Relaxed surfaces of BaFeF5 (P212121)

Miller indices refer to the conventional cell with roughly a = 4.8 Å, b = 5.7 Å, c = 14.0 Å. A slab's termination, or an adsorbate's site, needn't be the most stable one. Unless it was free, the lattice is the bulk crystal's, which may come from another functional.

A (110) slab (12 Ba, 60 F and 12 Fe atoms), relaxed in r2SCAN+rVV10:
84
Lattice="7.4792 0 0 0 13.9991 0 0 0 27.0995" pbc="T T F"
F 0.512 9.394 8.114
F 2.039 11.749 8.218
F 3.671 0.276 8.549
F 3.735 6.955 8.577
F 5.455 9.277 8.668
F 5.371 4.567 9.001
F 0.794 6.97 9.114
F 7.143 2.437 9.24
Fe 6.925 8.248 9.191
Ba 2.88 9.293 9.446
Ba 6.957 11.713 9.359
Fe 2.874 12.893 9.498
F 1.127 13.91 9.462
F 4.339 11.648 9.618
F 2.77 4.547 9.782
Fe 4.22 5.757 9.912
F 5.889 6.941 10.135
F 6.098 0.125 10.188
Ba 4.275 2.217 10.311
Fe 0.15 1.189 10.543
Ba 0.208 4.756 10.537
F 0.023 9.318 10.62
F 1.902 11.597 10.736
F 1.682 2.228 11.05
F 3.36 13.774 11.131
F 3.33 7.069 11.164
F 4.922 4.787 11.477
F 4.702 9.407 11.58
F 6.656 2.338 11.782
F 6.411 11.708 11.916
F 0.52 0.034 12.164
F 0.596 6.862 12.259
F 2.234 9.263 12.356
F 2.152 4.618 12.633
Fe 3.758 8.169 12.739
F 3.916 2.371 12.947
Ba 3.549 11.778 12.938
F 5.328 7.172 13.076
Ba 7.102 9.231 13.237
F 5.417 13.931 13.191
F 7.181 4.618 13.415
Fe 7.044 12.83 13.355
Fe 1.159 5.83 13.744
F 1.022 11.617 13.684
Ba 1.101 2.232 13.862
F 2.786 6.932 13.909
F 2.874 0.172 14.023
Ba 4.654 4.779 14.162
F 4.287 9.371 14.152
Fe 4.445 1.17 14.36
F 6.05 11.618 14.466
F 5.969 2.263 14.743
F 0.128 13.861 14.84
F 0.204 7.034 14.935
F 1.792 4.709 15.184
F 1.547 9.338 15.317
F 3.501 2.407 15.52
F 3.281 11.787 15.622
F 4.873 0.07 15.936
F 4.843 6.774 15.968
F 6.521 9.228 16.05
F 6.3 4.598 16.364
F 0.7 2.318 16.479
Fe 0.574 8.189 16.556
Ba 0.516 11.755 16.563
Ba 3.928 9.216 16.788
F 2.105 7.125 16.912
F 2.314 13.94 16.965
Fe 3.983 12.756 17.188
F 5.433 11.546 17.318
F 3.863 4.648 17.481
Fe 5.329 5.893 17.602
F 7.076 6.911 17.638
Ba 5.322 2.293 17.654
Ba 1.245 4.713 17.741
Fe 1.278 1.249 17.908
F 1.06 9.437 17.859
F 7.409 13.969 17.985
F 2.831 11.567 18.099
F 2.748 2.277 18.431
F 4.468 13.955 18.523
F 4.531 7.276 18.551
F 6.163 4.75 18.881
F 0.211 2.395 18.986

A (001) slab (4 Ba, 20 F and 4 Fe atoms), relaxed in r2SCAN+rVV10:
28
Lattice="4.864 0 0 0 5.6815 0 0 0 27.5966" pbc="T T F"
F 0.868 0.562 7.849
F 3.144 4.815 7.97
F 0.93 3.329 8.059
Ba 3.494 1.947 8.264
Fe 1.526 4.875 8.979
F 2.28 0.572 10.11
F 2.461 3.584 10.258
F 0.035 4.922 10.276
F 4.729 2.21 10.512
Fe 3.972 3.674 11.488
Ba 1.079 0.88 12.517
F 3.366 5.135 12.559
F 3.264 2.385 12.719
F 0.642 3.707 12.652
F 4.222 0.867 14.946
F 1.6 5.226 14.88
F 1.498 2.295 15.038
Ba 3.786 3.721 15.079
Fe 0.892 0.834 16.11
F 0.135 5.052 17.086
F 2.403 0.745 17.34
F 4.829 2.084 17.321
F 2.585 3.415 17.487
Fe 3.339 2.037 18.618
Ba 1.37 4.79 19.333
F 3.934 0.49 19.538
F 1.72 1.978 19.627
F 3.997 3.405 19.749

A (111) slab (12 Ba, 60 F and 12 Fe atoms), relaxed in r2SCAN+rVV10 with the first 34 atoms held:
84
Lattice="7.4792 0 0 3.1633 14.4785 0 0 0 28.0948" pbc="T T F"
F 3.911 13.889 11.883
F 6.004 8.898 12.139
F 6.514 1.651 12.167
F 2.889 11.447 12.339
F 4.937 3.878 12.384
F 1.553 6.486 12.362
F 4.043 1.408 12.946
Fe 4.444 12.363 12.909
Ba 8.565 13.461 12.866
F 7.582 10.942 13.05
F 6.558 6.211 13.057
Fe 8.075 5.045 13.208
F 2.151 3.967 13.252
F 3.193 8.694 13.26
Fe 5.491 2.502 13.56
F 5.961 13.303 13.616
Ba 1.492 1.377 13.704
Ba 3.953 5.979 13.787
F 7.106 3.555 14.014
F 4.862 10.865 14.137
Ba 7.864 8.475 14.24
F 3.486 13.199 14.356
F 6.163 1.083 14.665
F 8.608 5.866 14.853
F 5.312 8.128 14.915
Fe 3.865 9.382 14.92
F 4.494 3.405 14.973
F 9.729 10.523 15.045
F 8.226 12.946 15.456
F 3.351 0.709 15.74
F 2.841 7.955 15.712
F 5.869 5.543 15.935
F 7.204 10.505 15.911
F 1.773 2.935 15.957
F 4.602 0.547 8.229
F 9.439 12.744 8.399
F 6.218 12.76 8.498
F 2.198 2.395 8.686
F 8.084 4.9 8.844
F 4.722 7.428 8.915
Fe 7.852 13.403 9.163
Ba 4.185 14.387 9.339
F 7.103 2.291 9.387
F 5.141 4.882 9.39
F 2.219 7.171 9.557
Fe 3.713 6.036 9.695
F 6.278 9.588 9.745
Fe 1.075 3.401 9.851
Ba 4.56 2.247 10.193
Ba 7.105 6.882 10.245
F 2.75 4.505 10.307
F 9.151 14.284 10.392
F 7.968 11.84 10.535
F 6.623 14.262 10.565
Ba 3.639 9.35 10.743
F 1.73 2.099 11.141
F 8.507 9.117 11.223
F 4.325 6.745 11.334
Fe 7.036 10.363 11.3
F 7.654 4.383 11.381
F 5.356 11.474 11.422
Ba 5.433 12.566 16.398
F 0.834 0.455 16.622
F 4.444 9.978 16.634
Fe 8.768 11.414 16.567
F 3.368 5.288 16.696
F 7.612 7.69 16.738
Fe 4.881 4.1 16.818
F 6.422 2.98 16.872
Ba 5.687 0.375 17.14
F 2.818 12.416 17.104
Fe 2.276 1.58 17.233
Ba 8.235 4.894 17.325
F 3.956 2.604 17.624
Ba 4.886 7.533 17.72
F 9.139 9.915 17.753
F 7.72 12.34 17.85
F 3.027 0.133 18.199
F 5.421 4.974 18.398
Fe 8.237 8.337 18.395
F 1.353 2.565 18.52
F 2.45 7.584 18.718
F 6.693 9.237 18.856
F 7.45 6.763 19.099

A (100) slab (12 Ba, 60 F and 12 Fe atoms), relaxed in r2SCAN+rVV10 with the first 40 atoms held:
84
Lattice="5.6815 0 0 0 13.9991 0 0 0 31.7303" pbc="T T F"
F 2.201 4.726 12.505
F 5.138 4.601 12.558
Fe 4.921 12.814 12.579
F 2.037 9.361 12.764
F 0.628 13.845 13.349
F 0.742 7.049 13.367
F 3.469 7.153 13.518
F 3.583 13.949 13.499
F 4.878 11.637 14.102
F 2.298 2.399 14.308
Fe 2.08 8.184 14.288
F 5.042 2.274 14.361
Ba 2 11.764 14.518
Ba 3.682 4.764 14.781
F 0.64 9.273 14.937
Fe 3.601 1.185 15.011
F 3.384 9.398 14.99
F 0.804 4.638 15.196
F 2.213 0.154 15.781
F 2.099 6.95 15.799
F 4.939 0.05 15.931
F 5.054 6.846 15.95
F 3.645 2.362 16.534
Fe 0.761 5.815 16.72
F 0.543 11.601 16.74
F 3.48 11.725 16.793
Ba 0.841 2.235 16.95
Ba 4.84 9.235 17.213
F 5.138 4.601 17.422
F 2.201 4.726 17.369
Fe 4.921 12.814 17.443
F 2.037 9.361 17.628
F 0.742 7.049 18.231
F 0.628 13.845 18.213
F 3.469 7.153 18.382
F 3.583 13.949 18.363
F 4.878 11.637 18.966
F 5.042 2.274 19.225
F 2.298 2.399 19.172
Fe 2.08 8.184 19.152
F 2.113 9.56 8.055
F 2.86 6.804 8.572
F 3.573 13.673 8.767
F 2.373 2.415 9.324
Fe 2.232 8.311 9.426
F 5.024 2.254 9.592
Ba 2.087 11.728 9.734
Fe 3.557 1.116 9.997
Ba 3.628 4.633 10.09
F 0.764 9.212 10.199
F 3.532 9.413 10.21
F 0.808 4.666 10.31
F 2.092 0.136 10.837
F 5.017 6.808 11.049
F 2.072 7 10.965
F 4.901 13.98 11.057
F 3.533 2.273 11.642
Fe 0.765 5.834 11.837
F 0.499 11.587 11.799
F 3.479 11.698 11.926
Ba 0.811 2.187 12.02
Ba 4.889 9.187 12.407
Ba 2.049 11.812 19.323
Ba 3.651 4.812 19.711
F 0.638 9.301 19.805
Fe 3.606 1.166 19.893
F 3.339 9.412 19.931
F 0.693 4.726 20.087
F 2.176 0.192 20.681
F 2.06 7.019 20.674
F 4.913 0 20.766
F 4.933 6.864 20.892
F 3.648 2.334 21.42
F 0.692 11.586 21.52
F 3.605 11.787 21.531
Ba 0.787 2.367 21.64
Fe 0.716 5.883 21.732
Ba 4.928 9.271 21.997
F 2.182 4.745 22.139
Fe 5.073 12.688 22.305
F 5.213 4.584 22.404
F 0.732 7.326 22.963
F 0.019 0.195 23.159
F 4.954 11.439 23.675

A (111) slab (12 Ba, 60 F and 12 Fe atoms), relaxed in r2SCAN+rVV10 with the first 30 atoms held:
84
Lattice="7.4792 0 0 3.1633 14.4785 0 0 0 26.7738" pbc="T T F"
F 3.911 0.354 11.473
F 9.168 9.841 11.729
F 2.198 2.594 11.757
F 6.052 12.39 11.928
F 8.1 4.821 11.974
F 4.717 7.429 11.951
F 7.207 2.351 12.535
Fe 7.607 13.306 12.498
Ba 4.25 14.404 12.455
F 2.242 7.154 12.646
F 3.266 11.885 12.639
F 5.314 4.91 12.842
Fe 3.759 5.988 12.797
F 6.356 9.636 12.849
Fe 1.175 3.445 13.149
F 9.124 14.246 13.205
Ba 4.655 2.32 13.294
Ba 7.117 6.921 13.377
F 2.79 4.498 13.604
F 8.025 11.808 13.727
Ba 3.548 9.418 13.829
F 6.649 14.142 13.945
F 1.847 2.026 14.254
F 4.292 6.809 14.443
F 8.475 9.071 14.504
Fe 7.028 10.325 14.51
F 7.657 4.348 14.562
F 5.413 11.466 14.634
F 3.911 13.889 15.045
F 6.004 8.898 15.301
F 0.584 1.191 7.738
F 9.305 13.7 8.016
F 5.409 3.326 8.285
F 3.708 5.784 8.434
F 7.856 8.392 8.466
Ba 4.03 0.689 8.93
F 6.392 12.796 8.928
Fe 3.284 14.336 8.916
F 2.786 3.177 8.995
F 8.258 5.849 8.973
F 5.32 8.118 9.087
Fe 6.838 7.047 9.299
F 9.446 10.549 9.317
Fe 4.246 4.313 9.443
Ba 7.73 3.297 9.759
Ba 2.749 7.816 9.844
F 5.892 5.469 9.873
F 1.591 0.591 9.952
F 3.597 12.756 10.013
F 6.503 0.817 10.118
Ba 6.723 10.582 10.065
F 4.928 3.065 10.748
F 4.18 10.065 10.795
F 7.488 7.705 10.917
Fe 2.693 11.258 10.914
F 3.332 5.305 10.973
F 8.589 12.475 11.035
F 6.375 1.601 15.355
F 4.896 3.791 15.512
F 1.489 6.47 15.508
F 2.9 11.428 15.527
Ba 8.57 13.489 16.008
F 7.606 10.92 16.232
Fe 4.453 12.347 16.163
F 3.919 1.358 16.341
F 6.483 6.2 16.298
F 3.291 8.617 16.324
Fe 8.003 5.03 16.419
F 2.065 3.906 16.472
Ba 1.312 1.307 16.748
F 5.972 13.343 16.712
Fe 5.375 2.495 16.862
Ba 3.883 5.813 16.884
F 7.073 3.525 17.195
Ba 8.039 8.476 17.303
F 4.816 10.848 17.352
F 3.391 13.284 17.437
F 6.176 1.079 17.832
F 8.561 5.912 17.984
Fe 3.923 9.258 17.982
F 4.489 3.542 18.123
F 5.621 8.536 18.324
F 2.376 10.148 18.457
F 3.15 7.671 18.673

A (001) slab (8 Ba, 40 F and 8 Fe atoms), relaxed in r2SCAN+rVV10 with the first 28 atoms held:
56
Lattice="4.864 0 0 0 5.6815 0 0 0 41.5957" pbc="T T F"
F 4.195 0.804 14.936
F 1.557 5.138 14.9
F 1.504 2.201 15.024
Ba 3.779 3.682 15.063
Fe 0.855 0.761 16.113
F 0.084 5.054 17.144
F 4.798 2.099 17.248
F 2.366 0.742 17.348
F 2.516 3.469 17.452
Fe 3.287 2.08 18.483
Ba 1.347 4.84 19.533
F 3.936 0.64 19.572
F 1.763 2.037 19.66
F 3.989 3.384 19.697
F 0.875 0.543 21.899
F 3.101 4.878 21.936
F 0.928 3.48 22.024
Ba 3.517 2 22.062
Fe 1.577 4.921 23.113
F 2.348 0.628 24.144
F 2.498 3.583 24.248
F 0.066 4.939 24.347
F 4.78 2.213 24.451
Fe 4.009 3.601 25.482
Ba 1.085 0.841 26.533
F 3.36 5.042 26.571
F 3.307 2.298 26.696
F 0.669 3.645 26.66
F 0.88 0.516 7.847
F 3.156 4.769 7.97
F 0.941 3.282 8.058
Ba 3.505 1.899 8.265
Fe 1.537 4.829 8.978
F 2.29 0.524 10.112
F 2.473 3.535 10.256
F 0.046 4.876 10.274
F 4.742 2.162 10.51
Fe 3.983 3.627 11.483
Ba 1.087 0.833 12.525
F 0.652 3.66 12.65
F 3.37 5.083 12.557
F 3.274 2.336 12.713
F 4.212 0.819 28.946
F 1.589 5.177 28.883
F 1.494 2.242 29.038
Ba 3.777 3.673 29.071
Fe 0.88 0.786 30.113
F 0.122 5.003 31.085
F 2.391 0.695 31.34
F 4.818 2.036 31.321
F 2.574 3.366 31.484
Fe 3.327 1.989 32.617
Ba 1.359 4.74 33.331
F 3.923 0.443 33.538
F 1.708 1.93 33.625
F 3.984 3.358 33.748
